Relaxed point defects in C2BN (Pmm2)

Each is one defect in a periodic cell, named by the atoms that it adds and removes. Nearby atoms may have rearranged, and its site needn't be the most stable one. Unless it was free, the lattice is the bulk crystal's, which may come from another functional.

One interstitial H atom (B48C96HN48, charge +1), loosely relaxed in r2SCAN+rVV10:
193
Lattice="-2.5317 0 10.7787 -7.595 7.6356 3.5929 -7.595 -7.6356 3.5929" pbc="T T T"
C -1.267 0 0.842
C -5.058 1.258 2.647
C -5.062 -1.251 2.653
C -2.532 -1.253 2.656
C -2.53 1.251 2.658
N -5.063 3.819 2.745
N -5.062 -3.817 2.751
C -5.054 0.01 3.526
C -2.53 -0.002 3.542
B -7.595 -5.099 3.613
B -7.594 -2.53 3.602
B -5.057 -2.533 3.609
B -7.595 2.536 3.606
B -5.061 2.536 3.607
B -7.595 5.103 3.611
C -8.876 0.023 4.402
C -6.315 0.023 4.403
C -3.795 0.002 4.431
C -1.266 -0.007 4.436
N -8.858 -5.098 4.539
N -6.331 -5.099 4.54
N -8.856 -2.522 4.534
N -6.334 -2.522 4.535
N -3.797 -2.531 4.534
N -8.861 2.535 4.531
N -6.328 2.536 4.529
N -3.796 2.53 4.534
N -8.861 5.104 4.534
N -6.328 5.104 4.532
C -8.889 -1.203 5.315
C -6.303 -1.207 5.318
C -8.861 -6.39 5.37
B -11.397 -3.818 5.444
C -3.796 -1.247 5.364
C -3.797 1.246 5.367
C -8.867 1.258 5.357
C -6.323 1.258 5.357
B -8.861 3.82 5.448
B -6.328 3.82 5.445
C -8.861 6.387 5.368
B -8.875 -3.826 5.454
B -6.314 -3.826 5.454
B -11.391 3.816 5.45
C -7.595 -1.108 6.123
C -12.66 -1.253 6.249
C -10.124 -1.245 6.243
C -5.067 -1.246 6.244
C -10.128 1.254 6.248
C -7.595 1.259 6.239
C -5.063 1.254 6.247
C -7.595 6.377 6.249
C -7.595 -6.399 6.252
N -10.127 -3.819 6.344
N -5.062 -3.819 6.344
H -7.627 -2.166 6.311
C -12.66 1.252 6.253
N -10.126 3.817 6.342
N -7.594 3.816 6.34
N -5.062 3.817 6.34
N -7.594 -3.865 6.377
C -12.657 -0.001 7.135
C -10.128 0.002 7.132
C -7.596 0.009 7.141
C -5.063 0.001 7.132
C -2.535 -0.004 7.137
B -7.595 -5.154 7.23
B -10.13 -5.109 7.209
B -12.659 -2.534 7.202
B -10.131 -2.536 7.197
B -5.057 -2.537 7.196
B -12.657 2.533 7.207
B -10.127 2.533 7.204
B -7.595 2.536 7.204
B -5.063 2.533 7.204
B -10.124 5.102 7.203
B -7.595 5.099 7.205
B -7.593 -2.753 7.421
C -13.923 -0.001 8.027
C -11.392 0 8.027
C -8.864 -0.004 8.025
C -6.326 -0.003 8.025
C -3.799 -0.001 8.028
N -8.864 -5.12 8.139
N -11.386 -2.531 8.122
N -6.323 -2.545 8.149
N -11.392 2.531 8.127
N -8.86 2.529 8.124
N -6.33 2.53 8.125
N -8.862 5.102 8.127
N -8.866 -2.546 8.15
C -8.864 -6.402 8.97
B -11.394 -3.821 9.04
C -13.923 -1.25 8.96
C -11.39 -1.248 8.959
C -8.859 -1.242 8.973
C -6.331 -1.241 8.972
C -3.799 -1.247 8.961
C -13.924 1.244 8.963
C -11.391 1.247 8.96
C -8.859 1.249 8.959
C -6.331 1.249 8.961
C -3.798 1.247 8.963
B -11.387 3.816 9.037
B -8.86 3.817 9.038
B -6.331 3.817 9.04
C -8.863 6.384 8.961
B -8.875 -3.853 9.078
B -6.317 -3.852 9.077
C -10.13 -6.388 9.847
C -12.657 -1.255 9.841
C -10.127 -1.254 9.844
C -7.595 -1.251 9.85
C -5.063 -1.252 9.844
C -12.658 1.25 9.842
C -10.125 1.251 9.84
C -7.595 1.253 9.841
C -5.064 1.254 9.842
C -10.129 6.381 9.843
N -10.132 -3.825 9.944
N -7.596 -3.829 9.948
N -10.127 3.817 9.931
N -7.596 3.817 9.932
C -15.19 -0.012 10.729
C -12.658 -0.003 10.726
C -10.126 0 10.727
C -7.593 0.004 10.73
C -5.064 0.002 10.728
C -2.533 0.001 10.73
B -10.13 -5.111 10.808
B -7.597 -5.116 10.81
B -12.658 -2.534 10.796
B -10.127 -2.533 10.803
B -7.594 -2.534 10.807
B -5.062 -2.532 10.803
B -12.655 2.526 10.8
B -10.125 2.533 10.794
B -7.595 2.535 10.795
B -5.064 2.535 10.798
B -10.127 5.101 10.794
B -7.598 5.101 10.795
C -13.924 -0.009 11.62
C -11.393 -0.001 11.616
C -8.86 0.002 11.618
C -6.328 0.002 11.621
N -11.395 -5.105 11.722
N -8.863 -5.108 11.726
N -13.924 -2.535 11.718
N -11.392 -2.533 11.719
N -8.86 -2.532 11.72
N -6.329 -2.533 11.721
N -13.922 2.517 11.731
N -11.393 2.53 11.716
N -8.861 2.533 11.714
N -6.328 2.534 11.717
N -11.399 5.105 11.716
N -8.864 5.104 11.717
C -11.393 -1.248 12.55
C -11.394 1.248 12.547
C -8.859 1.252 12.547
C -8.863 -6.391 12.558
B -11.394 -3.818 12.634
B -8.859 -3.818 12.636
C -13.926 -1.254 12.552
C -8.859 -1.245 12.55
C -6.327 -1.247 12.553
C -13.925 1.235 12.558
C -6.326 1.251 12.55
B -11.391 3.815 12.631
B -8.862 3.819 12.629
C -8.863 6.386 12.554
C -10.128 -6.382 13.439
C -15.192 -1.256 13.434
C -12.66 -1.254 13.431
C -10.126 -1.25 13.428
C -15.192 1.243 13.441
C -12.662 1.251 13.43
C -10.127 1.259 13.425
C -10.128 6.384 13.436
N -12.659 -3.817 13.528
N -10.126 -3.815 13.528
N -12.654 3.812 13.536
N -10.128 3.819 13.524
C -15.195 -0.007 14.323
C -12.668 0.005 14.307
C -10.127 0.011 14.301
B -12.664 -2.534 14.387
B -12.66 2.527 14.395
C -16.46 -0.003 15.216
C -13.929 0 15.211
N -13.925 -2.531 15.311
N -13.926 2.527 15.317
C -13.927 -1.248 16.143
C -13.927 1.245 16.149

One interstitial H atom (B48C96HN48, charge -1), loosely relaxed in r2SCAN+rVV10:
193
Lattice="-2.5317 0 10.7787 -7.595 7.6356 3.5929 -7.595 -7.6356 3.5929" pbc="T T T"
C -1.263 0.001 0.839
B -3.798 -3.805 1.845
N -5.043 -3.787 2.712
C -2.537 -1.254 2.655
C -5.061 -1.244 2.652
C -5.061 1.256 2.653
C -2.535 1.253 2.655
N -5.06 3.812 2.744
C -5.067 0.006 3.539
C -2.543 -0.002 3.544
B -7.55 -5.07 3.621
B -7.588 -2.524 3.606
B -5.065 -2.522 3.603
B -7.595 2.532 3.613
B -5.061 2.53 3.611
B -7.596 5.09 3.609
N -6.329 -4.905 4.425
C -8.861 0.002 4.434
C -6.331 0.012 4.436
C -3.804 0 4.433
N -8.857 -5.097 4.532
N -8.859 -2.529 4.532
N -6.328 -2.482 4.531
N -3.8 -2.529 4.533
C -1.294 -0.017 4.462
N -8.862 2.531 4.534
N -6.329 2.525 4.534
N -3.798 2.53 4.535
N -6.329 5.045 4.526
N -8.863 5.098 4.53
C -8.862 -6.382 5.366
B -11.388 -3.821 5.446
B -8.851 -3.823 5.445
B -6.328 -3.812 5.391
C -8.862 -1.247 5.366
C -6.329 -1.23 5.36
C -3.802 -1.248 5.368
C -8.864 1.247 5.369
C -6.33 1.248 5.365
C -3.8 1.246 5.369
B -8.864 3.815 5.45
B -6.329 3.795 5.447
C -8.868 6.383 5.366
C -12.656 -1.256 6.249
C -10.127 -1.254 6.25
C -7.595 -1.248 6.246
C -5.066 -1.248 6.248
C -7.596 1.253 6.249
C -7.64 -6.391 6.274
N -10.126 -3.819 6.341
N -7.595 -3.814 6.335
N -5.063 -3.814 6.335
C -12.666 1.263 6.255
C -10.131 1.257 6.25
C -5.065 1.252 6.25
N -10.127 3.82 6.339
N -7.597 3.809 6.344
N -5.061 3.81 6.343
C -7.621 6.359 6.252
C -12.661 0.001 7.129
C -10.128 0.002 7.132
C -7.596 0 7.133
C -5.058 0 7.136
C -2.532 0 7.135
B -10.125 -5.104 7.205
B -7.595 -5.102 7.19
B -12.656 -2.545 7.202
B -10.124 -2.537 7.202
B -7.592 -2.537 7.193
B -5.067 -2.539 7.194
B -10.139 2.536 7.208
B -7.597 2.529 7.208
B -5.06 2.529 7.207
B -12.702 2.566 7.213
B -10.133 5.101 7.206
B -7.603 5.094 7.208
C -13.924 -0.057 7.999
C -11.394 0.001 8.024
C -8.861 0.001 8.025
C -6.326 0.001 8.023
C -3.792 0.001 8.03
N -8.865 -5.105 8.13
N -11.389 -2.537 8.124
N -8.859 -2.531 8.124
N -6.329 -2.533 8.122
N -11.395 2.538 8.125
N -8.862 2.531 8.128
N -6.328 2.532 8.127
N -8.868 5.099 8.134
C -13.924 -1.314 8.929
C -8.867 -6.39 8.969
B -11.391 -3.82 9.041
B -8.86 -3.819 9.038
B -6.33 -3.821 9.033
C -11.385 -1.252 8.957
C -3.797 -1.251 8.959
C -8.856 -1.247 8.957
C -6.325 -1.247 8.955
C -8.857 1.247 8.962
C -6.324 1.247 8.959
C -11.39 1.253 8.958
C -3.791 1.252 8.965
B -11.402 3.813 9.038
B -8.865 3.815 9.044
B -6.327 3.819 9.041
C -8.874 6.379 8.978
C -13.925 0.892 9.182
C -10.13 -6.379 9.847
C -12.635 -1.274 9.842
C -10.12 -1.253 9.838
C -7.589 -1.252 9.837
C -5.06 -1.253 9.839
H -13.924 0.045 9.772
C -10.122 1.253 9.84
C -7.589 1.254 9.84
C -5.058 1.256 9.842
N -10.126 -3.816 9.933
N -7.594 -3.817 9.931
C -12.614 1.244 9.867
N -10.127 3.816 9.936
N -7.594 3.817 9.934
C -10.136 6.376 9.851
C -10.115 -0.001 10.728
C -7.589 0.002 10.723
C -5.058 0.002 10.724
C -2.528 0 10.722
B -10.126 -5.1 10.802
B -7.598 -5.1 10.8
B -12.652 -2.537 10.796
B -10.123 -2.529 10.794
B -7.592 -2.529 10.792
B -5.061 -2.532 10.791
C -15.252 -0.014 10.772
C -12.598 -0.013 10.77
B -12.66 2.534 10.782
B -10.127 2.531 10.797
B -7.591 2.533 10.797
B -5.05 2.536 10.799
B -10.132 5.097 10.801
B -7.596 5.099 10.802
C -13.925 -0.004 11.646
C -11.366 -0.013 11.646
C -8.854 0.003 11.617
C -6.325 0.002 11.616
N -11.392 -5.102 11.718
N -8.861 -5.1 11.718
N -13.925 -2.53 11.718
N -11.392 -2.525 11.714
N -8.858 -2.521 11.71
N -6.322 -2.522 11.707
N -13.925 2.529 11.714
N -11.39 2.531 11.72
N -8.858 2.531 11.719
N -6.326 2.533 11.717
N -11.395 5.1 11.718
N -8.862 5.1 11.721
C -6.328 -1.242 12.549
C -8.861 -6.386 12.557
B -11.39 -3.806 12.626
B -8.86 -3.804 12.629
C -11.382 -1.251 12.566
C -13.925 -1.249 12.563
C -8.857 -1.242 12.551
C -13.925 1.248 12.558
C -11.389 1.248 12.559
C -8.858 1.249 12.553
C -6.328 1.248 12.55
B -11.395 3.813 12.629
B -8.86 3.814 12.632
C -8.86 6.386 12.555
C -10.119 -6.373 13.441
C -15.193 -1.258 13.444
C -12.656 -1.255 13.443
C -10.121 -1.249 13.439
C -15.193 1.255 13.439
C -12.658 1.253 13.439
C -10.125 1.258 13.436
C -10.128 6.379 13.433
N -12.659 -3.814 13.524
N -10.145 -3.788 13.493
N -12.659 3.815 13.524
N -10.129 3.812 13.523
C -15.195 0 14.322
C -12.66 0.001 14.324
C -10.125 0.006 14.319
B -12.654 -2.534 14.394
B -12.661 2.533 14.392
C -16.458 0 15.216
C -13.929 0.001 15.215
N -13.924 -2.533 15.313
N -13.924 2.534 15.309
C -13.924 -1.249 16.147
C -13.93 1.252 16.15

One interstitial H atom (B48C96HN48, atomic moments summing to 0.6 μB), loosely relaxed in r2SCAN+rVV10:
193
Lattice="-2.5317 0 10.7787 -7.595 7.6356 3.5929 -7.595 -7.6356 3.5929" pbc="T T T"
C -1.28 -0.023 0.811
C -5.065 -1.253 2.66
C -2.532 -1.257 2.654
C -2.521 1.245 2.652
C -5.061 1.252 2.656
N -5.059 3.815 2.744
N -5.066 -3.818 2.751
C -5.062 0.001 3.542
C -2.529 -0.004 3.537
B -7.595 -5.107 3.608
B -7.595 -2.533 3.613
B -5.066 -2.533 3.615
B -7.594 2.531 3.609
B -5.059 2.532 3.61
B -7.593 5.097 3.605
C -8.861 0.002 4.434
C -6.328 0.002 4.433
C -3.795 0 4.432
C -1.263 0 4.422
N -8.854 -5.116 4.532
N -6.336 -5.116 4.533
N -8.858 -2.531 4.535
N -6.332 -2.531 4.537
N -3.8 -2.532 4.534
N -8.86 2.53 4.532
N -6.327 2.53 4.53
N -3.793 2.531 4.53
N -8.859 5.095 4.53
N -6.325 5.093 4.525
C -8.874 -6.433 5.322
B -11.388 -3.82 5.445
C -8.86 -1.242 5.369
C -6.328 -1.241 5.37
C -3.796 -1.246 5.365
C -8.861 1.249 5.368
C -6.327 1.25 5.367
C -3.795 1.248 5.365
B -8.861 3.811 5.447
B -6.327 3.811 5.444
C -8.864 6.369 5.357
B -8.857 -3.818 5.454
B -6.332 -3.819 5.454
B -11.394 3.819 5.45
C -7.595 -6.568 6.099
C -12.65 -1.26 6.238
C -10.125 -1.249 6.249
C -5.061 -1.249 6.248
C -12.657 1.25 6.244
C -10.127 1.254 6.25
C -7.594 1.259 6.249
C -5.061 1.255 6.247
C -7.594 6.346 6.238
N -10.121 -3.817 6.344
N -7.595 -3.756 6.344
N -5.068 -3.817 6.344
C -7.595 -1.227 6.252
N -10.128 3.816 6.342
N -7.594 3.81 6.339
N -5.064 3.817 6.34
H -7.593 -5.685 6.687
C -12.65 -0.013 7.116
C -10.125 0.003 7.135
C -7.594 0.016 7.137
C -5.062 0.004 7.132
C -2.53 0 7.131
B -10.117 -5.101 7.204
B -12.653 -2.538 7.198
B -10.127 -2.525 7.207
B -7.595 -2.486 7.215
B -5.061 -2.525 7.206
B -12.66 2.53 7.204
B -10.129 2.533 7.206
B -7.596 2.534 7.204
B -5.062 2.534 7.204
B -10.129 5.101 7.204
B -7.595 5.086 7.202
B -7.594 -4.669 7.541
C -13.909 -0.024 7.994
C -11.392 -0.001 8.023
C -8.861 0.011 8.03
C -6.327 0.011 8.029
C -3.796 0 8.023
N -11.391 -2.531 8.126
N -8.87 -2.506 8.135
N -6.321 -2.507 8.133
N -11.397 2.531 8.127
N -8.863 2.534 8.127
N -6.329 2.536 8.125
N -8.863 5.101 8.124
N -8.891 -5.072 8.177
C -13.919 -1.267 8.947
C -13.91 1.201 8.914
C -8.857 -6.387 8.96
B -11.392 -3.815 9.042
C -11.392 -1.246 8.96
C -8.866 -1.234 8.964
C -6.327 -1.236 8.96
C -3.797 -1.249 8.955
C -11.397 1.247 8.96
C -3.797 1.247 8.956
C -8.864 1.253 8.962
C -6.33 1.254 8.959
B -11.396 3.818 9.041
B -8.862 3.818 9.039
B -6.328 3.818 9.04
C -8.859 6.388 8.955
B -8.867 -3.792 9.07
B -6.324 -3.793 9.069
C -10.125 -6.384 9.84
C -12.658 -1.257 9.838
C -5.066 -1.252 9.836
C -10.129 -1.246 9.846
C -7.596 -1.245 9.845
C -12.67 1.246 9.838
C -10.132 1.256 9.844
C -7.596 1.255 9.842
C -5.063 1.253 9.838
C -10.125 6.384 9.838
N -10.129 3.818 9.932
N -7.595 3.817 9.933
N -10.14 -3.802 9.954
N -7.596 -3.806 9.964
C -15.19 -0.044 10.706
C -12.661 -0.003 10.723
C -10.132 0.003 10.728
C -7.598 0.003 10.729
C -5.071 -0.008 10.712
C -2.531 -0.014 10.708
B -10.128 -5.1 10.799
B -7.595 -5.098 10.807
B -12.658 -2.534 10.797
B -10.132 -2.524 10.807
B -7.596 -2.525 10.809
B -5.061 -2.528 10.803
B -12.667 2.535 10.797
B -10.129 2.535 10.797
B -7.594 2.533 10.797
B -5.061 2.532 10.796
B -10.125 5.102 10.794
B -7.592 5.102 10.793
C -13.927 0 11.607
C -11.396 0.002 11.62
C -8.865 0.002 11.621
C -6.33 -0.002 11.618
N -11.393 -5.104 11.719
N -8.863 -5.103 11.721
N -13.923 -2.534 11.717
N -11.396 -2.528 11.724
N -8.863 -2.525 11.726
N -6.33 -2.527 11.726
N -11.396 2.532 11.717
N -8.861 2.531 11.717
N -6.326 2.53 11.719
N -11.391 5.105 11.716
N -8.858 5.102 11.713
N -13.893 2.563 11.771
C -8.86 -6.39 12.549
C -13.926 -1.247 12.549
C -8.856 6.384 12.545
B -11.393 -3.817 12.634
B -8.862 -3.816 12.636
C -11.395 -1.246 12.554
C -8.863 -1.245 12.557
C -6.331 -1.247 12.556
C -13.927 1.248 12.553
C -11.394 1.249 12.553
C -8.86 1.248 12.552
C -6.326 1.246 12.552
B -11.392 3.82 12.634
B -8.858 3.816 12.629
C -10.126 -6.387 13.429
C -15.19 -1.252 13.43
C -12.66 -1.251 13.433
C -10.128 -1.251 13.437
C -15.19 1.255 13.435
C -12.66 1.251 13.433
C -10.126 1.252 13.434
C -10.124 6.375 13.423
N -12.657 -3.817 13.528
N -10.128 -3.819 13.528
N -12.645 3.831 13.546
N -10.123 3.815 13.523
C -15.188 0 14.317
C -12.658 0.001 14.319
C -10.127 0.001 14.321
B -12.655 -2.532 14.391
B -12.657 2.534 14.392
C -16.454 -0.001 15.208
C -13.922 0.001 15.21
N -13.921 -2.534 15.308
N -13.922 2.533 15.314
C -13.919 -1.25 16.139
C -13.922 1.249 16.144
